Relaxed structures from a DFT study of Mg on C's site in SiC (P63mc)

They can include metastable forms and reference structures, such as a clean host or a free molecule. Learned potentials proposed many of the starting structures, and made any amorphous part.

A periodic cell (C47MgSi48, charge +3, atomic moments summing to 0.5 μB), relaxed in r2SCAN:
96
Lattice="0 0 10.0772 9.2335 5.3309 0 0 10.6619 0" pbc="T T T"
Si 1.541 2.675 0.017
Si 0.002 5.325 0.024
Si 3.068 5.324 0.023
Si 1.541 7.987 0.022
Si 4.612 7.979 0.024
Si 3.076 10.635 0.021
Si 6.144 10.638 0.023
Si 4.604 13.298 0.023
Si 7.667 13.291 0.018
Mg 8.466 5.722 1.247
C 1.605 2.717 1.909
C 0.005 5.306 1.908
C 6.196 5.3 1.902
C 3.089 5.354 1.903
C 7.739 7.919 1.904
C 1.497 8.015 1.909
C 4.621 7.973 1.907
C 6.133 10.594 1.903
C 3.047 10.659 1.909
C 7.659 13.21 1.91
C 4.626 13.305 1.908
Si 4.604 4.419 2.541
Si 1.567 4.48 2.544
Si 3.076 7.117 2.543
Si 4.599 9.737 2.542
Si 7.698 9.755 2.543
Si 3.097 12.435 2.548
Si 6.121 12.357 2.546
Si 9.224 12.399 2.549
Si 6.146 7.086 2.57
Si 1.513 9.789 2.578
Si 0.143 1.99 2.72
Si 7.518 14.839 2.73
C 1.54 4.438 4.431
C 4.609 4.425 4.428
C 3.072 7.098 4.428
C 6.153 7.085 4.449
C 4.605 9.75 4.428
C 7.689 9.753 4.429
C 3.075 12.428 4.437
C 6.142 12.407 4.434
C 9.223 12.416 4.438
C 0.011 1.785 4.537
C 1.516 9.768 4.464
C 7.667 15.058 4.544
Si 1.534 7.965 5.046
Si 3.088 10.652 5.046
Si 1.578 2.687 5.087
Si 3.074 5.325 5.058
Si 6.114 5.315 5.081
Si 4.603 7.984 5.062
Si 7.67 8.003 5.075
Si 6.143 10.634 5.058
Si 9.231 10.64 5.061
Si 4.616 13.309 5.061
Si 7.676 13.251 5.091
Si 9.228 15.973 5.082
C 1.557 2.689 6.948
C 3.077 5.319 6.945
C 1.55 7.961 6.928
C 4.609 7.98 6.949
C 7.682 8.003 6.949
C 3.1 10.639 6.927
C 6.15 10.636 6.945
C 9.229 10.642 6.947
C 4.614 13.31 6.947
C 6.122 5.307 6.952
C 7.666 13.268 6.952
C -0.001 10.641 7.072
Si 7.588 6.259 7.513
Si 1.665 11.613 7.515
Si 9.223 14.05 7.517
Si 0.004 3.55 7.576
Si 3.099 3.56 7.59
Si 1.54 6.186 7.579
Si 4.591 6.213 7.582
Si 3.078 8.866 7.576
Si 6.132 8.878 7.581
Si 4.632 11.535 7.58
Si 7.684 11.498 7.591
Si 6.142 14.183 7.577
Si 0.052 10.617 9.084
C 7.679 6.207 9.423
C 1.57 11.562 9.428
C 9.219 14.163 9.433
C 0.008 3.547 9.467
C 3.081 3.547 9.48
C 1.535 6.214 9.475
C 4.609 6.208 9.475
C 3.072 8.87 9.471
C 6.15 8.863 9.475
C 4.609 11.527 9.476
C 7.688 11.522 9.481
C 6.146 14.183 9.467
Si 6.102 5.277 10.058
Si 7.702 8.03 10.061

A periodic cell (C47MgSi48, charge +2, atomic moments summing to 1 μB), relaxed in r2SCAN:
96
Lattice="0 0 10.0772 9.2335 5.3309 0 0 10.6619 0" pbc="T T T"
Si 1.516 2.704 0.018
Si 4.594 2.676 0.021
Si 3.062 5.347 0.021
Si 6.126 5.327 0.017
Si 1.546 8.007 0.018
Si 4.608 8.007 0.021
Si 7.687 8.034 0.016
Si 3.077 10.66 0.018
Si 6.139 10.676 0.022
Si 9.218 10.685 0.022
Si 7.657 13.337 0.02
Mg 9.228 5.36 1.149
C 1.544 2.713 1.906
C 4.598 2.679 1.902
C 3.061 5.348 1.897
C 6.102 5.35 1.904
C 1.539 7.972 1.906
C 4.601 8.01 1.902
C 7.652 8.045 1.904
C 3.099 10.68 1.906
C 6.138 10.674 1.898
C 9.216 10.678 1.903
C 7.662 13.306 1.907
Si 3.066 1.794 2.538
Si 4.574 4.45 2.531
Si 1.53 4.486 2.53
Si 3.08 7.102 2.531
Si 6.13 7.126 2.537
Si 4.625 9.781 2.53
Si 7.669 9.815 2.531
Si 6.118 12.434 2.532
Si 9.216 12.445 2.538
Si 7.551 4.384 2.617
Si 9.212 7.281 2.623
Si 1.652 9.708 2.621
C 3.06 1.791 4.431
C 1.523 4.466 4.422
C 4.593 4.453 4.422
C 3.069 7.118 4.422
C 6.141 7.122 4.43
C 4.608 9.784 4.422
C 7.678 9.796 4.423
C 6.131 12.449 4.423
C 9.217 12.455 4.431
C 7.662 4.448 4.487
C 9.217 7.143 4.49
C 1.539 9.778 4.49
Si 4.601 2.681 5.05
Si 3.063 5.346 5.049
Si 6.11 5.349 5.049
Si 9.218 5.346 5.028
Si 1.536 7.983 5.05
Si 4.601 8.011 5.049
Si 7.66 8.036 5.05
Si 3.092 10.68 5.049
Si 6.14 10.677 5.05
Si 9.218 10.676 5.05
Si 7.666 13.315 5.05
Si 1.541 2.706 5.05
C 1.538 2.716 6.93
C 4.603 2.681 6.94
C 3.062 5.346 6.939
C 6.104 5.34 6.929
C 1.546 7.982 6.929
C 4.598 8.013 6.94
C 7.664 8.045 6.929
C 3.1 10.672 6.929
C 6.14 10.676 6.939
C 9.218 10.674 6.94
C 7.657 13.312 6.93
C 9.217 5.345 7.036
Si 1.665 0.985 7.505
Si 7.54 6.314 7.503
Si 9.219 14.071 7.504
Si 3.084 3.588 7.578
Si 6.131 3.563 7.573
Si 1.529 6.21 7.578
Si 4.577 6.243 7.578
Si 3.072 8.895 7.574
Si 6.12 8.917 7.579
Si 9.218 8.91 7.572
Si 7.674 11.539 7.579
Si 4.627 11.573 7.579
Si 9.218 5.343 8.948
C 1.53 0.909 9.434
C 7.676 6.237 9.434
C 9.219 14.223 9.434
C 3.062 3.569 9.468
C 6.138 3.566 9.464
C 1.524 6.238 9.467
C 4.605 6.234 9.467
C 3.067 8.898 9.464
C 6.143 8.899 9.468
C 9.219 8.906 9.463
C 4.6 11.565 9.469
C 7.68 11.567 9.469

A periodic cell (C47MgSi48, charge +2), relaxed in r2SCAN:
96
Lattice="0 0 10.0772 9.2335 5.3309 0 0 10.6619 0" pbc="T T T"
Si 1.528 2.706 0.014
Si 4.598 2.681 0.022
Si 6.113 5.327 0.026
Si 3.055 5.359 0.022
Si 1.541 8.033 0.01
Si 4.612 8.008 0.021
Si 7.704 8.013 0.012
Si 3.091 10.67 0.013
Si 6.148 10.665 0.022
Si 9.219 10.689 0.021
Si 7.645 13.329 0.024
Mg 9.07 15.821 1.127
C 1.568 2.721 1.901
C 4.606 2.687 1.901
C 6.037 5.345 1.906
C 3.022 5.378 1.898
C 7.725 7.939 1.902
C 4.607 8.013 1.901
C 1.484 8.1 1.904
C 6.156 10.634 1.898
C 3.146 10.7 1.9
C 9.221 10.686 1.902
C 7.631 13.275 1.907
Si 3.095 1.812 2.532
Si 1.52 4.491 2.529
Si 4.549 4.466 2.533
Si 3.063 7.148 2.533
Si 6.136 7.097 2.536
Si 4.643 9.772 2.53
Si 7.705 9.775 2.533
Si 6.124 12.415 2.533
Si 9.191 12.47 2.538
Si 0.103 1.843 2.622
Si 7.49 4.371 2.633
Si 1.678 9.868 2.641
C 3.067 1.795 4.426
C 1.518 4.465 4.42
C 4.58 4.457 4.424
C 3.059 7.129 4.421
C 6.139 7.115 4.43
C 4.608 9.782 4.421
C 7.683 9.784 4.421
C 6.129 12.44 4.424
C 9.21 12.46 4.431
C 7.638 4.437 4.518
C 9.23 7.12 4.481
C 1.534 9.799 4.491
Si 1.548 2.704 5.048
Si 4.605 2.685 5.049
Si 9.201 5.335 5.044
Si 3.054 5.351 5.048
Si 1.526 7.994 5.044
Si 4.601 8.011 5.048
Si 7.665 8.021 5.039
Si 6.143 10.67 5.048
Si 9.217 10.677 5.048
Si 6.1 5.34 5.058
Si 3.101 10.689 5.054
Si 7.653 13.315 5.058
C 1.542 2.72 6.924
C 4.605 2.684 6.94
C 6.095 5.343 6.937
C 3.058 5.354 6.939
C 1.542 7.994 6.928
C 4.6 8.015 6.939
C 7.673 8.038 6.923
C 3.109 10.675 6.926
C 6.145 10.672 6.938
C 9.219 10.676 6.939
C 7.654 13.309 6.938
C 9.221 5.348 7.04
Si 1.678 0.992 7.497
Si 7.538 6.308 7.505
Si 9.211 14.078 7.507
Si 3.086 3.595 7.578
Si 6.131 3.566 7.576
Si 1.526 6.219 7.578
Si 4.573 6.247 7.581
Si 3.075 8.9 7.571
Si 6.129 8.912 7.576
Si 9.223 8.911 7.57
Si 7.676 11.538 7.581
Si 4.637 11.576 7.578
Si 0.008 0.04 8.944
C 1.552 0.919 9.42
C 7.678 6.227 9.432
C 9.212 14.239 9.434
C 3.066 3.579 9.468
C 6.136 3.569 9.464
C 4.598 6.239 9.467
C 1.519 6.255 9.472
C 3.073 8.907 9.462
C 6.156 8.888 9.47
C 9.227 8.905 9.462
C 4.614 11.567 9.468
C 7.682 11.563 9.467

A periodic cell (C47MgSi48, charge +1, atomic moments summing to 0.5 μB), relaxed in r2SCAN:
96
Lattice="0 0 10.0772 9.2335 5.3309 0 0 10.6619 0" pbc="T T T"
Si 1.553 2.67 0.026
Si 0.013 5.32 0.024
Si 3.088 5.317 0.027
Si 6.15 5.297 0.033
Si 1.575 7.982 0.027
Si 4.638 7.974 0.024
Si 7.72 7.993 0.026
Si 3.115 10.633 0.027
Si 6.172 10.639 0.026
Si 4.625 13.308 0.026
Si 7.682 13.302 0.033
Mg 9.192 15.878 1.182
C 1.592 2.704 1.905
C 0.013 5.317 1.902
C 3.074 5.321 1.899
C 6.077 5.315 1.909
C 1.567 7.966 1.911
C 4.633 7.977 1.902
C 7.7 7.991 1.908
C 6.175 10.624 1.899
C 3.174 10.652 1.906
C 7.67 13.235 1.911
C 4.63 13.309 1.904
Si 4.588 4.423 2.528
Si 1.556 4.455 2.526
Si 0.005 7.092 2.533
Si 3.104 7.081 2.528
Si 6.163 7.079 2.529
Si 4.665 9.744 2.525
Si 7.71 9.766 2.526
Si 3.102 12.427 2.528
Si 6.151 12.387 2.529
Si 0.06 1.847 2.58
Si 1.687 9.748 2.605
Si 7.563 15.015 2.59
C 1.55 4.433 4.42
C 4.613 4.418 4.422
C 0.011 7.093 4.431
C 3.097 7.086 4.423
C 6.169 7.082 4.427
C 4.639 9.749 4.42
C 7.709 9.759 4.42
C 3.091 12.419 4.426
C 6.159 12.409 4.423
C 0.016 1.767 4.472
C 1.572 9.749 4.488
C 7.677 15.068 4.492
Si 1.564 2.666 5.038
Si 0.013 5.312 5.045
Si 3.088 5.313 5.047
Si 6.139 5.303 5.044
Si 1.564 7.958 5.043
Si 4.633 7.977 5.045
Si 7.697 7.993 5.035
Si 0.007 10.637 5.012
Si 3.121 10.645 5.046
Si 6.171 10.639 5.047
Si 4.632 13.308 5.046
Si 7.688 13.287 5.046
C 1.569 2.681 6.922
C 0.014 5.309 6.938
C 3.09 5.315 6.938
C 6.128 5.308 6.928
C 1.572 7.951 6.929
C 4.628 7.98 6.938
C 7.696 8.009 6.922
C 3.134 10.641 6.927
C 6.172 10.642 6.937
C 4.634 13.311 6.939
C 7.687 13.278 6.932
C 0.013 10.644 7.045
Si 7.57 6.277 7.503
Si 0.012 8.715 7.51
Si 1.696 11.613 7.504
Si 0.017 3.543 7.57
Si 3.112 3.554 7.578
Si 1.557 6.178 7.58
Si 4.606 6.211 7.58
Si 3.101 8.864 7.573
Si 6.154 8.881 7.577
Si 4.66 11.541 7.58
Si 7.705 11.507 7.58
Si 6.164 14.194 7.576
Si 0.021 10.66 8.969
C 7.697 6.207 9.429
C 0.013 8.866 9.44
C 1.575 11.545 9.426
C 0.018 3.538 9.462
C 3.094 3.54 9.466
C 1.551 6.21 9.469
C 4.629 6.203 9.466
C 3.098 8.87 9.464
C 6.176 8.862 9.466
C 4.636 11.535 9.467
C 7.71 11.532 9.467
C 6.167 14.198 9.466

A periodic cell (C47MgSi48), relaxed in r2SCAN:
96
Lattice="0 0 10.0772 9.2335 5.3309 0 0 10.6619 0" pbc="T T T"
Si 1.567 2.666 0.011
Si 0.016 5.324 0.018
Si 3.086 5.329 0.022
Si 1.545 7.96 0.006
Si 4.614 7.993 0.016
Si 6.157 10.648 0.024
Si 3.11 10.666 0.008
Si 4.626 13.309 0.019
Si 7.703 13.296 0.014
Mg 8.121 5.968 1.462
C 1.632 2.773 1.898
C -0.001 5.31 1.903
C 6.171 5.309 1.926
C 3.089 5.391 1.903
C 1.463 8.045 1.875
C 4.592 8.005 1.898
C 7.722 7.979 1.925
C 6.105 10.612 1.904
C 3.001 10.693 1.877
C 7.643 13.185 1.902
C 4.63 13.331 1.903
Si 1.15 10.001 2.341
Si 3.092 1.79 2.52
Si 4.613 4.449 2.543
Si 1.567 4.497 2.535
Si 3.028 7.171 2.521
Si 4.533 9.776 2.52
Si 7.686 9.762 2.544
Si 6.118 12.374 2.535
Si 9.223 12.413 2.521
Si 6.104 7.129 2.59
Si 0.255 1.893 2.741
Si 7.694 14.827 2.734
C 3.063 1.791 4.42
C 4.599 4.45 4.434
C 1.536 4.465 4.428
C 3.058 7.13 4.412
C 1.462 9.811 4.36
C 4.583 9.77 4.413
C 7.675 9.777 4.435
C 6.129 12.421 4.429
C 9.207 12.436 4.42
C 6.147 7.107 4.463
C 0.009 1.84 4.564
C 7.638 15.057 4.562
Si 3.067 5.356 5.049
Si 1.511 8.033 4.997
Si 3.027 10.658 4.999
Si 6.124 10.65 5.049
Si 1.562 2.709 5.099
Si 4.603 2.664 5.051
Si 6.125 5.32 5.095
Si 9.213 5.337 5.07
Si 4.59 8.006 5.055
Si 7.685 8.02 5.094
Si 9.224 10.667 5.051
Si 7.662 13.279 5.098
C 3.085 5.336 6.938
C 1.542 7.991 6.894
C 4.612 7.995 6.943
C 6.15 10.646 6.938
C 3.079 10.652 6.895
C 9.232 10.656 6.939
C 4.618 13.324 6.939
C 1.562 2.69 6.955
C 6.152 5.33 6.977
C 7.691 7.994 6.976
C 0.005 10.653 6.955
C 7.679 13.287 6.954
Si 0.001 8.841 7.519
Si 1.574 11.563 7.52
Si 0.014 3.554 7.573
Si 3.096 3.564 7.584
Si 1.543 6.219 7.555
Si 4.614 6.225 7.578
Si 7.71 6.207 7.584
Si 3.067 8.885 7.552
Si 6.148 8.878 7.578
Si 4.614 11.54 7.556
Si 7.691 11.523 7.584
Si 6.158 14.2 7.573
C 0.02 8.77 9.369
C 1.644 11.583 9.371
C 0.026 3.552 9.466
C 3.106 3.558 9.474
C 1.558 6.194 9.453
C 4.625 6.219 9.472
C 7.748 6.185 9.49
C 3.081 8.88 9.456
C 6.159 8.872 9.471
C 4.645 11.54 9.453
C 7.701 11.518 9.474
C 6.167 14.19 9.466
Si 0.275 10.497 9.933
Si 6.129 5.286 10.064
Si 7.717 8.034 10.063

A periodic cell (C47MgSi48, charge -1, atomic moments summing to 0.5 μB), relaxed in r2SCAN:
96
Lattice="0 0 10.0772 9.2335 5.3309 0 0 10.6619 0" pbc="T T T"
Si 6.156 5.316 0.003
C 1.565 2.639 1.838
C 7.646 7.96 1.846
C 9.217 10.736 1.827
C 3.036 5.33 1.875
C 6.072 5.308 1.889
C 1.532 7.982 1.86
C 4.604 7.982 1.88
C 3.129 10.642 1.866
C 6.155 10.648 1.878
C 4.599 13.315 1.882
C 7.652 13.287 1.875
Mg 9.084 6.049 2
Si 4.56 4.429 2.509
Si 1.488 4.474 2.508
Si 3.065 7.095 2.501
Si 6.129 7.076 2.512
Si 1.59 9.739 2.484
Si 4.636 9.755 2.501
Si 7.715 9.795 2.514
Si 3.067 12.414 2.499
Si 6.13 12.412 2.503
Si 9.208 12.465 2.489
Si 7.574 15.018 2.597
Si 0 2.778 2.895
C 4.584 4.429 4.405
C 1.545 4.456 4.421
C 3.068 7.098 4.396
C 6.139 7.083 4.412
C 9.214 7.113 4.445
C 1.541 9.747 4.404
C 4.609 9.754 4.395
C 7.655 9.781 4.424
C 3.062 12.42 4.4
C 6.127 12.419 4.399
C 9.212 12.441 4.393
C 7.616 15.05 4.488
Si 3.075 5.333 5.044
Si 1.53 7.983 5.018
Si 4.603 7.984 5.026
Si 3.072 10.635 5.012
Si 6.123 10.656 5.043
Si 9.218 10.663 5.026
Si 4.601 13.316 5.024
Si 7.655 13.295 5.048
Si 9.202 15.95 4.981
Si 1.558 2.67 5.063
Si 6.116 5.3 5.052
Si 7.647 7.996 5.072
C 1.54 2.672 6.917
C 3.077 5.326 6.928
C 6.129 5.319 6.927
C 1.536 7.978 6.898
C 4.608 7.984 6.917
C 7.676 7.993 6.933
C 3.084 10.642 6.889
C 6.137 10.651 6.927
C 9.222 10.654 6.917
C 4.604 13.316 6.915
C 7.674 13.296 6.919
C 9.227 15.978 6.883
Si 1.534 6.209 7.544
Si 7.68 6.202 7.527
Si 3.069 8.874 7.538
Si 9.226 8.878 7.546
Si 1.555 11.543 7.492
Si 9.223 14.183 7.508
Si 3.079 3.551 7.558
Si 4.61 6.214 7.566
Si 6.138 8.878 7.561
Si 4.606 11.541 7.552
Si 7.68 11.534 7.556
Si 6.146 14.202 7.552
C 1.602 11.557 9.337
C 3.083 3.55 9.444
C 1.545 6.206 9.427
C 7.691 6.198 9.403
C 0.002 8.823 9.382
C 3.076 8.874 9.435
C 6.148 8.872 9.448
C 9.232 8.879 9.438
C 4.627 11.541 9.44
C 7.682 11.538 9.437
C 6.151 14.203 9.446
C 4.614 6.21 9.453
Si 0.081 10.608 9.898
Si 1.541 2.642 10.041
Si 7.693 7.973 10.047
Si 3.07 5.322 10.075
Si 1.534 7.979 10.053
Si 4.612 7.982 10.075
Si 6.155 10.65 10.076
Si 3.087 10.657 10.055
Si 9.227 10.673 10.053
Si 4.61 13.314 10.076
Si 7.689 13.317 10.069

A periodic cell (C47MgSi48, charge -2), relaxed in r2SCAN:
96
Lattice="0 0 10.0772 9.2335 5.3309 0 0 10.6619 0" pbc="T T T"
Si 1.523 2.689 0.011
Si 4.593 2.69 0.016
Si 3.06 5.36 0.018
Si 6.143 5.356 0.009
Si 7.678 8.011 0.01
Si 6.128 10.676 0.019
Si 9.209 10.686 0.016
Si 7.678 13.345 0.011
C 4.673 7.97 1.846
C 4.587 2.685 1.898
C 1.552 2.786 1.892
C 6.108 5.342 1.888
C 3.074 5.379 1.895
C 1.478 7.992 1.855
C 7.674 8.044 1.889
C 3.054 10.73 1.858
C 6.109 10.652 1.894
C 9.206 10.692 1.898
C 7.61 13.265 1.893
Mg 0.567 10.34 2.061
Si 3.031 1.82 2.517
Si 1.532 4.512 2.517
Si 4.587 4.465 2.517
Si 3.108 7.145 2.525
Si 6.177 7.102 2.506
Si 4.599 9.739 2.526
Si 7.665 9.8 2.518
Si 6.1 12.419 2.518
Si 9.182 12.467 2.518
Si 0.006 1.891 2.562
Si 7.596 4.391 2.551
Si 2.385 9.293 2.894
C 3.04 1.809 4.422
C 1.518 4.49 4.414
C 4.582 4.46 4.414
C 3.063 7.103 4.437
C 6.147 7.123 4.414
C 1.528 9.792 4.45
C 4.623 9.804 4.439
C 7.669 9.812 4.417
C 6.116 12.449 4.414
C 9.197 12.471 4.421
C 7.611 4.437 4.473
C 9.205 7.202 4.48
Si 4.591 2.689 5.039
Si 9.172 5.379 4.979
Si 4.607 8.012 5.04
Si 9.21 10.691 5.039
Si 7.638 13.349 5.05
Si 1.503 2.723 5.051
Si 3.057 5.341 5.059
Si 6.114 5.339 5.054
Si 1.511 7.991 5.076
Si 7.675 8.044 5.056
Si 3.079 10.707 5.077
Si 6.146 10.694 5.06
C 1.523 2.712 6.924
C 4.591 2.689 6.932
C 3.055 5.346 6.944
C 6.116 5.356 6.931
C 9.21 5.355 6.89
C 1.524 8.005 6.934
C 4.598 8.018 6.934
C 7.662 8.036 6.931
C 3.071 10.687 6.935
C 6.138 10.69 6.945
C 9.21 10.688 6.932
C 7.656 13.333 6.923
Si 1.525 0.93 7.524
Si 7.661 6.252 7.532
Si 9.201 14.225 7.52
Si 3.058 3.576 7.58
Si 6.134 3.579 7.562
Si 1.517 6.234 7.575
Si 4.592 6.241 7.57
Si 3.058 8.908 7.56
Si 6.135 8.911 7.572
Si 9.212 8.909 7.562
Si 4.601 11.58 7.577
Si 7.676 11.573 7.578
C 1.547 0.946 9.37
C 4.593 6.236 9.45
C 7.642 6.262 9.403
C 9.199 14.198 9.365
C 3.063 3.586 9.464
C 6.136 3.577 9.458
C 1.517 6.237 9.461
C 3.06 8.906 9.454
C 6.14 8.912 9.451
C 9.213 8.91 9.458
C 4.601 11.577 9.462
C 7.668 11.562 9.464
Si 9.196 5.359 9.955
Si 1.496 8.029 10.06
Si 4.614 8.006 10.073
Si 3.036 10.697 10.062

A periodic cell (C47MgSi48, charge +4), relaxed in r2SCAN:
96
Lattice="0 0 10.0772 9.2335 5.3309 0 0 10.6619 0" pbc="T T T"
Si 4.592 2.675 0.012
Si 3.063 5.348 0.007
Si 4.61 8.006 0.012
Si 6.141 10.676 0.007
Si 9.218 10.688 0.012
Mg 0.006 0.039 1.092
C 1.522 2.665 1.897
C 4.598 2.679 1.898
C 3.057 5.351 1.89
C 6.153 5.356 1.893
C 1.505 8.013 1.894
C 4.6 8.011 1.898
C 7.671 7.994 1.893
C 3.047 10.684 1.897
C 6.138 10.669 1.89
C 9.217 10.677 1.898
C 7.693 13.348 1.894
Si 4.582 4.446 2.536
Si 1.524 4.486 2.534
Si 3.082 7.108 2.537
Si 6.125 7.129 2.548
Si 4.625 9.775 2.535
Si 7.676 9.812 2.537
Si 6.118 12.441 2.536
Si 9.215 12.438 2.549
Si 3.071 1.797 2.551
Si 7.483 4.344 2.686
Si 9.212 7.365 2.695
Si 1.723 9.666 2.691
C 3.063 1.793 4.434
C 1.523 4.461 4.418
C 4.596 4.454 4.419
C 3.065 7.12 4.419
C 6.136 7.124 4.431
C 4.604 9.786 4.418
C 7.678 9.792 4.419
C 6.134 12.45 4.418
C 9.217 12.45 4.431
C 7.666 4.45 4.501
C 9.217 7.135 4.507
C 1.532 9.781 4.506
Si 1.557 2.71 5.063
Si 4.606 2.683 5.056
Si 3.062 5.346 5.05
Si 9.217 5.345 5.069
Si 6.098 5.361 5.062
Si 1.531 7.967 5.063
Si 4.595 8.014 5.054
Si 7.644 8.04 5.064
Si 3.104 10.691 5.062
Si 6.139 10.676 5.05
Si 9.218 10.67 5.055
Si 7.67 13.297 5.062
C 1.537 2.722 6.933
C 4.602 2.681 6.94
C 3.062 5.345 6.936
C 6.098 5.336 6.931
C 1.552 7.979 6.932
C 4.6 8.012 6.938
C 7.666 8.052 6.932
C 3.105 10.668 6.932
C 6.14 10.677 6.936
C 9.218 10.675 6.939
C 7.649 13.31 6.931
C 9.217 5.345 7.022
Si 1.673 0.99 7.494
Si 7.532 6.319 7.493
Si 9.218 14.059 7.493
Si 3.086 3.589 7.579
Si 6.128 3.561 7.572
Si 1.53 6.205 7.578
Si 4.574 6.245 7.578
Si 3.076 8.893 7.572
Si 6.117 8.919 7.578
Si 9.219 8.915 7.572
Si 7.674 11.536 7.578
Si 4.631 11.575 7.579
Si 9.218 5.344 8.912
C 1.524 0.904 9.431
C 7.683 6.234 9.429
C 9.219 14.233 9.429
C 3.059 3.568 9.471
C 6.134 3.566 9.46
C 1.524 6.241 9.47
C 4.608 6.233 9.469
C 3.07 8.896 9.461
C 6.145 8.897 9.469
C 9.219 8.909 9.461
C 4.598 11.563 9.471
C 7.681 11.572 9.47
Si 1.512 2.701 10.071
Si 6.131 5.326 10.07
Si 1.544 8.013 10.07
Si 7.69 8.03 10.069
Si 3.073 10.657 10.072
Si 7.657 13.344 10.07

A periodic cell (C47MgSi48, charge +1, atomic moments summing to 0.5 μB), relaxed in r2SCAN:
96
Lattice="0 0 10.0772 9.2335 5.3309 0 0 10.6619 0" pbc="T T T"
Si 1.526 2.705 0.028
Si 4.598 2.679 0.026
Si 6.122 5.329 0.034
Si 3.061 5.351 0.027
Si 1.543 8.014 0.027
Si 4.608 8.008 0.025
Si 7.692 8.028 0.028
Si 3.083 10.666 0.027
Si 6.142 10.672 0.027
Si 9.218 10.685 0.025
Si 7.656 13.334 0.035
Mg 9.143 5.323 1.18
C 1.572 2.749 1.906
C 4.601 2.68 1.904
C 6.056 5.348 1.911
C 3.05 5.361 1.9
C 1.534 7.998 1.91
C 4.604 8.009 1.903
C 7.673 8.029 1.91
C 3.133 10.684 1.907
C 6.139 10.657 1.899
C 9.218 10.679 1.904
C 7.635 13.258 1.911
Si 3.073 1.8 2.529
Si 1.531 4.493 2.527
Si 4.563 4.457 2.531
Si 3.075 7.117 2.528
Si 6.137 7.114 2.533
Si 4.631 9.776 2.527
Si 7.678 9.802 2.529
Si 6.117 12.418 2.531
Si 9.206 12.453 2.532
Si 0.043 1.905 2.596
Si 7.542 4.367 2.589
Si 1.637 9.779 2.594
C 3.06 1.792 4.428
C 1.522 4.469 4.422
C 4.586 4.453 4.424
C 3.068 7.121 4.422
C 6.142 7.119 4.431
C 4.608 9.782 4.422
C 7.679 9.795 4.423
C 6.127 12.443 4.425
C 9.214 12.457 4.43
C 7.649 4.439 4.493
C 9.222 7.14 4.484
C 1.536 9.785 4.48
Si 1.538 2.704 5.045
Si 4.601 2.681 5.047
Si 3.06 5.348 5.048
Si 6.112 5.338 5.045
Si 9.209 5.342 5.011
Si 1.533 7.993 5.04
Si 4.602 8.011 5.046
Si 7.669 8.031 5.041
Si 3.088 10.679 5.043
Si 6.139 10.674 5.048
Si 9.217 10.678 5.047
Si 7.658 13.32 5.046
C 1.541 2.717 6.927
C 4.605 2.683 6.941
C 3.062 5.349 6.939
C 6.103 5.342 6.931
C 1.544 7.986 6.925
C 4.6 8.013 6.939
C 7.667 8.041 6.927
C 3.101 10.673 6.925
C 6.141 10.674 6.939
C 9.218 10.674 6.94
C 7.656 13.31 6.931
C 9.218 5.345 7.044
Si 1.665 0.986 7.504
Si 7.545 6.309 7.508
Si 9.216 14.075 7.508
Si 3.084 3.59 7.579
Si 6.134 3.565 7.577
Si 1.528 6.214 7.579
Si 4.578 6.244 7.581
Si 3.072 8.897 7.572
Si 6.125 8.914 7.579
Si 9.221 8.909 7.574
Si 7.675 11.539 7.581
Si 4.629 11.574 7.579
Si 9.23 5.35 8.966
C 1.544 0.915 9.427
C 7.675 6.237 9.436
C 9.218 14.223 9.435
C 3.067 3.573 9.467
C 6.141 3.569 9.467
C 1.523 6.242 9.468
C 4.602 6.237 9.466
C 3.067 8.902 9.464
C 6.147 8.895 9.468
C 9.224 8.903 9.465
C 4.606 11.566 9.467
C 7.681 11.563 9.467
